Relaxed structures: Fm-3m Au(111) on P-3m1 Pd3P2S8(0001)

16 cells of Au(111) on 3 of Pd3P2S8(0001), with [1-10] along [1-100]; the film is strained by +2.2% and +2.2% in the plane and −2.9% along its normal. The learned potential PET-MAD placed the film on the substrate, for up to three pairs of terminations. DFT then relaxed up to 6 Å on each side of the interface, with the rest of the substrate held and the rest of the film rigid, and the same atoms of each slab alone.

The interface (Au80P18Pd27S72), relaxed in r2SCAN+rVV10:
197
Lattice="0 11.8874 0 -10.2948 -5.9437 0 0 0 48" pbc="T T F"
S -6.867 -3.965 6.986
S -3.435 1.979 6.986
S -0.004 7.923 6.986
P -6.863 -3.958 8.884
P -3.431 1.985 8.884
P 0 7.929 8.884
S -8.452 -4.874 9.952
S -6.861 -2.127 9.951
S -8.709 1.069 9.954
S -5.021 1.07 9.952
S -1.845 1.069 9.954
S -10.293 3.817 9.951
S -3.429 3.817 9.951
S -5.277 7.013 9.954
S -1.589 7.013 9.952
Pd -8.584 -2.967 11.305
Pd -5.146 -2.968 11.31
Pd -3.435 0 11.307
Pd -8.578 2.976 11.31
Pd -5.152 2.977 11.305
Pd -1.714 2.975 11.31
Pd -6.866 5.944 11.307
Pd -0.003 5.944 11.307
Pd -1.72 8.921 11.305
S -8.71 -1.062 12.658
S -5.019 -1.063 12.663
S -1.847 -1.062 12.658
S -6.862 2.13 12.659
S 0.001 2.13 12.659
S -8.451 4.881 12.663
S -5.279 4.881 12.658
S -1.588 4.881 12.663
S -3.431 8.074 12.659
P -3.432 -1.981 13.721
P -6.863 3.962 13.721
P 0 3.962 13.721
S -6.863 -3.962 14.245
S -3.432 1.981 14.245
S 0 7.925 14.245
S -3.432 -1.981 15.627
S -6.863 3.962 15.627
S 0 3.962 15.627
P -6.863 -3.962 16.151
P -3.432 1.981 16.151
P 0 7.925 16.151
S -8.449 -4.878 17.205
S -6.863 -2.131 17.205
S -8.709 1.065 17.205
S -5.018 1.065 17.205
S -1.845 1.065 17.205
S -3.432 3.813 17.205
S -5.277 7.009 17.205
S -1.586 7.009 17.205
S 0 9.756 17.205
Pd -8.579 -2.972 18.566
Pd -5.147 -2.972 18.566
Pd -3.432 0 18.566
Pd -8.579 2.972 18.566
Pd -5.147 2.972 18.566
Pd -1.716 2.972 18.566
Pd -6.863 5.944 18.566
Pd 0 5.944 18.566
Pd -1.716 8.915 18.566
S -8.709 -1.065 19.928
S -5.018 -1.065 19.928
S -1.845 -1.066 19.928
S -6.863 2.131 19.928
S 0 2.131 19.928
S -8.449 4.878 19.928
S -5.277 4.878 19.928
S -1.586 4.878 19.928
S -3.432 8.075 19.928
P -3.432 -1.981 20.982
P -6.863 3.962 20.982
P 0 3.962 20.982
S -6.863 -3.962 21.506
S -3.432 1.981 21.506
S 0 7.925 21.506
S -3.432 -1.981 22.888
S -6.863 3.962 22.888
S 0 3.962 22.888
P -6.863 -3.962 23.412
P -3.432 1.981 23.412
P 0 7.925 23.412
S -8.461 -4.881 24.429
S -6.863 -2.12 24.43
S -5.269 7.003 24.431
S -8.714 1.062 24.496
S -5.009 1.056 24.502
S -1.845 1.076 24.505
S -10.287 3.812 24.492
S -3.442 3.809 24.502
S -1.586 7.012 24.493
Pd -8.56 -2.98 25.784
Pd -5.165 -2.983 25.782
Pd -6.868 5.965 25.782
Pd -3.428 0.006 25.878
Pd -8.589 2.969 25.868
Pd -5.142 2.961 25.879
Pd -1.726 2.974 25.876
Pd 0 5.953 25.867
Pd -1.703 8.907 25.868
S -8.496 4.932 27.148
S -3.454 8.011 27.148
S -10.271 -3.855 27.166
S -8.643 -1.054 27.15
S -5.072 -1.065 27.165
S -5.253 4.921 27.164
S -6.874 2.197 27.342
S -1.537 4.86 27.337
S -1.897 10.78 27.339
P -10.146 -2.046 28.204
P -6.887 4.141 28.209
P -3.578 9.804 28.207
S -9.612 -2.33 30.106
S -6.912 4.773 30.099
S -4.118 9.47 30.097
Au -3.241 -0.768 31.725
Au -8.483 -0.658 31.687
Au -5.907 0.404 31.735
Au -3.453 1.987 31.692
Au -8.951 4.891 31.675
Au -3.6 4.886 31.735
Au -3.227 7.656 31.678
Au -8.506 -4.234 31.753
Au -6.315 -2.428 31.761
Au -0.862 0.647 31.757
Au -8.651 2.091 31.772
Au -5.951 3.182 31.753
Au -1.165 3.557 31.759
Au -0.77 6.431 31.776
Au -5.846 6.672 31.757
Au -0.943 9.304 31.764
Au -10.278 -1.008 34.036
Au -7.733 3.519 34.036
Au -5.22 4.968 34.05
Au -2.633 9.417 34.028
Au -7.796 -2.481 34.077
Au -5.149 -1.022 34.055
Au -7.719 0.529 34.072
Au -2.58 0.518 34.087
Au -5.17 1.958 34.098
Au 0 2.033 34.051
Au -2.627 3.476 34.094
Au -7.724 6.392 34.067
Au -2.6 6.41 34.08
Au -0.026 7.925 34.116
Au -5.134 7.986 34.063
Au -0.055 10.903 34.08
Au -9.467 -5.453 36.354
Au -6.893 -3.967 36.354
Au -9.467 -2.481 36.354
Au -4.319 -2.481 36.354
Au -6.893 -0.995 36.354
Au -1.746 -0.995 36.354
Au -9.467 0.491 36.354
Au -4.319 0.491 36.354
Au -6.893 1.977 36.354
Au -1.746 1.977 36.354
Au -9.467 3.463 36.354
Au -4.319 3.463 36.354
Au -6.893 4.949 36.354
Au -1.746 4.949 36.354
Au -4.319 6.435 36.354
Au -1.746 7.921 36.354
Au -8.609 -3.969 38.649
Au -6.035 -2.483 38.649
Au -8.609 -0.997 38.649
Au -3.462 -0.997 38.649
Au -6.035 0.489 38.649
Au -0.888 0.489 38.649
Au -8.609 1.975 38.649
Au -3.462 1.975 38.649
Au -6.035 3.461 38.649
Au -0.888 3.461 38.649
Au -8.609 4.947 38.649
Au -3.462 4.947 38.649
Au -6.035 6.433 38.649
Au -0.888 6.433 38.649
Au -3.462 7.919 38.649
Au -0.888 9.405 38.649
Au -7.75 -2.479 40.994
Au -5.176 -0.993 40.994
Au -7.75 0.493 40.994
Au -2.602 0.493 40.994
Au -5.176 1.979 40.994
Au -0.029 1.979 40.994
Au -7.75 3.465 40.994
Au -2.602 3.465 40.994
Au -5.176 4.951 40.994
Au -0.029 4.951 40.994
Au -7.75 6.437 40.994
Au -2.602 6.437 40.994
Au -5.176 7.923 40.994
Au -0.029 7.923 40.994
Au -2.602 9.409 40.994
Au -0.029 10.895 40.994

The strained slab of Fm-3m Au(111) alone (Au80), relaxed in r2SCAN+rVV10:
80
Lattice="0 11.8874 0 -10.2948 -5.9437 0 0 0 22.4" pbc="T T F"
Au -8.609 -3.964 6.6
Au -6.035 -2.48 6.599
Au -8.609 -0.992 6.599
Au -3.463 -0.995 6.599
Au -6.034 0.493 6.598
Au -0.889 0.494 6.6
Au -8.608 1.979 6.598
Au -3.462 1.979 6.599
Au -6.037 3.464 6.598
Au -0.888 3.467 6.599
Au -3.463 4.949 6.599
Au -8.609 4.951 6.6
Au -6.035 6.436 6.599
Au -0.887 6.438 6.599
Au -3.461 7.92 6.599
Au -0.888 9.409 6.6
Au -7.746 -2.464 8.914
Au -5.173 -0.979 8.915
Au -7.746 0.508 8.914
Au -2.599 0.507 8.914
Au -5.173 1.993 8.914
Au -0.025 1.994 8.915
Au -7.746 3.479 8.915
Au -2.599 3.479 8.915
Au -5.173 4.964 8.915
Au -0.025 4.965 8.915
Au -7.746 6.451 8.914
Au -2.599 6.45 8.914
Au -5.173 7.936 8.914
Au -0.025 7.937 8.914
Au -2.599 9.422 8.915
Au -0.025 10.909 8.915
Au -9.466 -5.439 11.199
Au -6.893 -3.953 11.199
Au -9.466 -2.467 11.199
Au -4.319 -2.467 11.199
Au -6.893 -0.981 11.199
Au -1.745 -0.981 11.199
Au -9.466 0.505 11.199
Au -4.319 0.505 11.199
Au -6.893 1.991 11.199
Au -1.745 1.991 11.199
Au -9.466 3.477 11.199
Au -4.319 3.477 11.199
Au -6.893 4.963 11.199
Au -1.745 4.963 11.199
Au -4.319 6.449 11.199
Au -1.745 7.934 11.199
Au -8.608 -3.955 13.494
Au -6.035 -2.469 13.494
Au -8.608 -0.983 13.494
Au -3.461 -0.983 13.494
Au -6.035 0.503 13.494
Au -0.887 0.503 13.494
Au -8.608 1.989 13.494
Au -3.461 1.989 13.494
Au -6.035 3.475 13.494
Au -0.887 3.475 13.494
Au -8.608 4.961 13.494
Au -3.461 4.961 13.494
Au -6.035 6.447 13.494
Au -0.887 6.447 13.494
Au -3.461 7.933 13.494
Au -0.887 9.419 13.494
Au -7.749 -2.465 15.839
Au -5.176 -0.979 15.839
Au -7.749 0.507 15.839
Au -2.602 0.507 15.839
Au -5.176 1.993 15.839
Au -0.028 1.993 15.839
Au -7.749 3.479 15.839
Au -2.602 3.479 15.839
Au -5.176 4.965 15.839
Au -0.028 4.965 15.839
Au -7.749 6.451 15.839
Au -2.602 6.451 15.839
Au -5.176 7.937 15.839
Au -0.028 7.937 15.839
Au -2.602 9.423 15.839
Au -0.028 10.909 15.839
